Relaxed structures: P4/mmm TiAl(110) on Pm-3m SrTiO3(100)

1 cell of TiAl(110) on 1 of SrTiO3(100), with [001] along [010]; the film is strained by −1.7% and −3.9% in the plane and +3.0% along its normal. The learned potential PET-MAD placed the film on the substrate, for up to three pairs of terminations. DFT then relaxed up to 6 Å on each side of the interface, with the rest of the substrate held and the rest of the film rigid, and the same atoms of each slab alone.

The strained slab of P4/mmm TiAl(110) alone (6 Al and 6 Ti atoms), relaxed in r2SCAN+rVV10:
12
Lattice="3.902 0 0 0 3.902 0 0 0 24" pbc="T T F"
Al 1.951 0.005 6.936
Ti 0 1.956 6.953
Al 1.951 1.956 8.908
Ti 0 0.005 8.965
Al 1.952 0.005 10.972
Ti 0.001 1.956 10.981
Ti 0.002 0.005 13.004
Al 1.951 1.957 13.011
Ti 3.901 1.956 15.035
Al 1.95 0.005 15.074
Ti 3.899 0.003 17.068
Al 1.948 1.955 17.073

The interface (6 Al, 15 O, 5 Sr and 11 Ti atoms), relaxed in r2SCAN+rVV10:
37
Lattice="3.902 0 0 0 3.902 0 0 0 44.8" pbc="T T F"
O 1.989 0.035 7.267
O 0.046 1.979 7.274
Ti 1.89 1.905 7.361
Sr 3.867 3.886 9.101
O 1.97 1.957 9.202
O 1.979 0.001 11.153
Ti 1.908 1.948 11.169
O 0.022 1.952 11.152
Sr 0 0 13.091
O 1.951 1.951 13.091
O 1.951 0 15.042
O 0 1.951 15.042
Ti 1.951 1.951 15.042
Sr 0 0 16.993
O 1.951 1.951 16.993
O 1.951 0 18.944
O 0 1.951 18.944
Ti 1.951 1.951 18.944
Sr 3.901 3.9 20.827
O 1.952 1.951 20.929
Ti 1.952 1.95 22.816
O 1.954 0 22.894
O 0.003 1.951 22.894
Sr 0.002 0 24.543
O 1.955 1.95 25.027
Ti 1.956 1.95 26.921
Al 0.006 3.901 27.57
Al 0.007 1.95 29.368
Ti 1.958 3.901 29.444
Al 0.007 3.901 31.448
Ti 1.958 1.95 31.472
Al 0.006 1.95 33.51
Ti 1.959 3.9 33.503
Ti 1.956 1.949 35.535
Al 0.005 3.9 35.573
Al 0.003 1.948 37.573
Ti 1.954 3.898 37.567
